Relaxed structures: R-3m Ge4As2Te7(0001) on P63/mmc MoTe2(0001)

7 cells of Ge4As2Te7(0001) on 9 of MoTe2(0001), with [5-4-10] along [11-20]; the film is strained by −2.9% and −2.9% in the plane and +3.1% along its normal. The learned potential PET-MAD placed the film on the substrate, for up to three pairs of terminations. DFT then relaxed up to 6 Å on each side of the interface, with the rest of the substrate held and the rest of the film rigid, and the same atoms of each slab alone.

The interface (14 As, 28 Ge, 36 Mo and 121 Te atoms), relaxed in r2SCAN+rVV10:
199
Lattice="10.6375 0 0 -5.3187 9.2123 0 0 0 64" pbc="T T F"
Te 1.768 1.024 7.16
Te 5.314 1.024 7.16
Te 8.86 1.024 7.16
Te -0.005 4.094 7.16
Te 3.541 4.094 7.16
Te 7.087 4.094 7.16
Te -1.778 7.165 7.16
Te 1.768 7.165 7.16
Te 5.314 7.165 7.16
Mo -0.007 2.048 8.95
Mo 3.539 2.048 8.95
Mo 7.085 2.048 8.95
Mo -1.78 5.119 8.95
Mo 1.766 5.119 8.95
Mo 5.312 5.119 8.95
Mo -3.553 8.19 8.95
Mo -0.007 8.19 8.95
Mo 3.539 8.19 8.95
Te 1.767 1.024 10.744
Te 5.313 1.024 10.744
Te 8.859 1.024 10.744
Te -0.006 4.094 10.744
Te 3.54 4.094 10.744
Te 7.086 4.094 10.744
Te -1.779 7.165 10.744
Te 1.767 7.165 10.744
Te 5.313 7.165 10.744
Te 0 2.047 14.222
Te 3.546 2.047 14.222
Te 7.092 2.047 14.222
Te -1.773 5.118 14.222
Te 1.773 5.118 14.222
Te 5.319 5.118 14.222
Te -3.546 8.189 14.222
Te 0 8.189 14.222
Te 3.546 8.189 14.222
Mo 1.773 1.024 16.017
Mo 5.319 1.024 16.017
Mo 8.865 1.024 16.017
Mo 0 4.094 16.017
Mo 3.546 4.094 16.017
Mo 7.092 4.094 16.017
Mo -1.773 7.165 16.017
Mo 1.773 7.165 16.017
Mo 5.319 7.165 16.017
Te 0 2.047 17.812
Te 3.546 2.047 17.812
Te 7.092 2.047 17.812
Te -1.773 5.118 17.812
Te 1.773 5.118 17.812
Te 5.319 5.118 17.812
Te -3.546 8.189 17.812
Te 0 8.189 17.812
Te 3.546 8.189 17.812
Te 1.773 1.024 21.341
Te 5.319 1.024 21.341
Te 8.865 1.024 21.341
Te 0 4.094 21.341
Te 3.546 4.094 21.341
Te 7.092 4.094 21.341
Te -1.773 7.165 21.341
Te 1.773 7.165 21.341
Te 5.319 7.165 21.341
Mo 0 2.047 23.137
Mo 3.546 2.047 23.137
Mo 7.092 2.047 23.137
Mo -1.773 5.118 23.137
Mo 1.773 5.118 23.137
Mo 5.319 5.118 23.137
Mo -3.546 8.189 23.137
Mo 0 8.189 23.137
Mo 3.546 8.189 23.137
Te 1.773 1.024 24.932
Te 5.319 1.024 24.932
Te 8.865 1.024 24.932
Te 0 4.094 24.932
Te 3.546 4.094 24.932
Te 7.092 4.094 24.932
Te -1.773 7.165 24.932
Te 1.773 7.165 24.932
Te 5.319 7.165 24.932
Te 0.011 2.035 28.407
Te 3.546 2.042 28.399
Te 7.1 2.024 28.397
Te -1.75 5.101 28.403
Te 1.783 5.117 28.404
Te 5.339 5.113 28.397
Te -3.531 8.178 28.407
Te 0.002 8.171 28.404
Te 3.556 8.177 28.407
Mo 1.781 1.012 30.201
Mo 5.315 1.008 30.187
Mo 8.876 1.008 30.198
Mo 0.023 4.08 30.202
Mo 3.561 4.097 30.187
Mo 7.112 4.073 30.183
Mo -1.765 7.144 30.202
Mo 1.78 7.162 30.203
Mo 5.334 7.159 30.197
Te 0.009 2.034 31.998
Te 7.086 2.023 31.968
Te 3.551 2.056 31.974
Te -1.756 5.087 31.989
Te 1.795 5.119 31.994
Te 5.35 5.105 31.966
Te -3.531 8.176 31.997
Te -0.004 8.18 31.994
Te 3.558 8.177 31.997
Te 0.829 3.805 35.643
Te -2.208 6.454 35.646
Te 1.599 7.747 35.642
Te 5.388 9.072 35.639
Te 3.898 1.138 35.664
Te 7.694 2.522 35.668
Te 4.59 5.116 35.67
As 8.436 0.267 37.214
As 1.577 1.591 37.215
As 5.389 2.908 37.243
As -1.451 4.225 37.222
As 2.347 5.537 37.221
As 6.153 6.868 37.219
As -0.689 8.179 37.218
Te 6.15 0.738 39.107
Te -0.687 2.054 39.093
Te 3.109 3.364 39.102
Te 6.904 4.687 39.1
Te 0.069 6 39.149
Te 3.865 7.32 39.102
Te -2.974 8.629 39.096
Ge 3.872 1.158 40.832
Ge 7.671 2.474 40.832
Ge 0.833 3.79 40.832
Ge 4.632 5.106 40.832
Ge -2.207 6.422 40.832
Ge 1.592 7.738 40.832
Ge 5.391 9.054 40.832
Te 8.427 0.293 42.65
Te 1.589 1.609 42.65
Te 5.388 2.925 42.65
Te -1.45 4.241 42.65
Te 2.349 5.557 42.65
Te 6.148 6.873 42.65
Te -0.691 8.189 42.65
Ge 6.149 0.72 44.441
Ge -0.689 2.036 44.441
Ge 3.11 3.352 44.441
Ge 6.909 4.668 44.441
Ge 0.071 5.984 44.441
Ge 3.87 7.3 44.441
Ge -2.968 8.616 44.441
Te 3.868 1.172 46.226
Te 7.667 2.488 46.226
Te 0.829 3.804 46.226
Te 4.628 5.12 46.226
Te -2.21 6.436 46.226
Te 1.589 7.752 46.226
Te 5.388 9.068 46.226
Ge 8.427 0.282 48.065
Ge 1.589 1.598 48.065
Ge 5.388 2.914 48.065
Ge -1.45 4.23 48.065
Ge 2.349 5.546 48.065
Ge 6.148 6.862 48.065
Ge -0.691 8.178 48.065
Te 6.147 0.733 49.812
Te -0.691 2.049 49.812
Te 3.108 3.365 49.812
Te 6.907 4.681 49.812
Te 0.069 5.997 49.812
Te 3.868 7.314 49.812
Te -2.971 8.63 49.812
Ge 3.867 1.158 51.675
Ge 7.666 2.474 51.675
Ge 0.827 3.79 51.675
Ge 4.626 5.106 51.675
Ge -2.212 6.422 51.675
Ge 1.587 7.738 51.675
Ge 5.386 9.054 51.675
Te 8.428 0.295 53.376
Te 1.59 1.611 53.376
Te 5.389 2.928 53.376
Te -1.449 4.244 53.376
Te 2.35 5.56 53.376
Te 6.149 6.876 53.376
Te -0.689 8.192 53.376
As 6.147 0.716 55.267
As -0.692 2.032 55.267
As 3.107 3.348 55.267
As 6.907 4.664 55.267
As 0.068 5.98 55.267
As 3.867 7.296 55.267
As -2.971 8.613 55.267
Te 3.867 1.172 56.861
Te 7.667 2.488 56.861
Te 0.828 3.804 56.861
Te 4.627 5.12 56.861
Te -2.211 6.436 56.861
Te 1.588 7.752 56.861
Te 5.387 9.068 56.861

The strained slab of R-3m Ge4As2Te7(0001) alone (14 As, 28 Ge and 49 Te atoms), relaxed in r2SCAN+rVV10:
91
Lattice="10.6375 0 0 -5.3187 9.2123 0 0 0 34.56" pbc="T T F"
Te 3.872 1.171 6.688
Te 7.671 2.487 6.688
Te 0.833 3.803 6.688
Te 4.632 5.119 6.688
Te -2.207 6.435 6.688
Te 1.592 7.751 6.688
Te 5.392 9.067 6.688
As 8.426 0.273 8.249
As 1.587 1.589 8.249
As 5.386 2.905 8.249
As -1.452 4.221 8.249
As 2.347 5.537 8.249
As 6.146 6.853 8.249
As -0.692 8.169 8.249
Te 6.146 0.735 10.141
Te -0.693 2.051 10.141
Te 3.106 3.367 10.141
Te 6.905 4.684 10.141
Te 0.067 6 10.141
Te 3.866 7.316 10.141
Te -2.972 8.632 10.141
Ge 3.87 1.157 11.866
Ge 7.669 2.473 11.866
Ge 0.83 3.789 11.866
Ge 4.63 5.105 11.866
Ge -2.209 6.421 11.866
Ge 1.59 7.737 11.866
Ge 5.389 9.053 11.866
Te 8.425 0.292 13.684
Te 1.587 1.608 13.684
Te 5.386 2.924 13.684
Te -1.452 4.24 13.684
Te 2.347 5.556 13.684
Te 6.146 6.872 13.684
Te -0.693 8.188 13.684
Ge 6.147 0.719 15.475
Ge -0.691 2.035 15.475
Ge 3.108 3.351 15.475
Ge 6.907 4.667 15.475
Ge 0.069 5.983 15.475
Ge 3.868 7.299 15.475
Ge -2.97 8.615 15.475
Te 3.866 1.171 17.26
Te 7.665 2.487 17.26
Te 0.827 3.803 17.26
Te 4.626 5.119 17.26
Te -2.212 6.435 17.26
Te 1.587 7.751 17.26
Te 5.386 9.067 17.26
Ge 8.425 0.281 19.099
Ge 1.587 1.597 19.099
Ge 5.386 2.913 19.099
Ge -1.452 4.229 19.099
Ge 2.347 5.545 19.099
Ge 6.146 6.861 19.099
Ge -0.693 8.177 19.099
Te 6.145 0.732 20.845
Te -0.693 2.048 20.845
Te 3.106 3.364 20.845
Te 6.905 4.68 20.845
Te 0.066 5.996 20.845
Te 3.866 7.312 20.845
Te -2.973 8.628 20.845
Ge 3.865 1.157 22.708
Ge 7.664 2.473 22.708
Ge 0.825 3.789 22.708
Ge 4.624 5.105 22.708
Ge -2.214 6.421 22.708
Ge 1.585 7.737 22.708
Ge 5.384 9.053 22.708
Te 8.426 0.294 24.41
Te 1.588 1.61 24.41
Te 5.387 2.926 24.41
Te -1.451 4.242 24.41
Te 2.348 5.558 24.41
Te 6.147 6.874 24.41
Te -0.691 8.19 24.41
As 6.145 0.715 26.301
As -0.694 2.031 26.301
As 3.106 3.347 26.301
As 6.904 4.663 26.301
As 0.066 5.979 26.301
As 3.865 7.295 26.301
As -2.973 8.611 26.301
Te 3.865 1.171 27.894
Te 7.665 2.487 27.894
Te 0.826 3.803 27.894
Te 4.625 5.119 27.894
Te -2.213 6.435 27.894
Te 1.586 7.751 27.894
Te 5.385 9.067 27.894
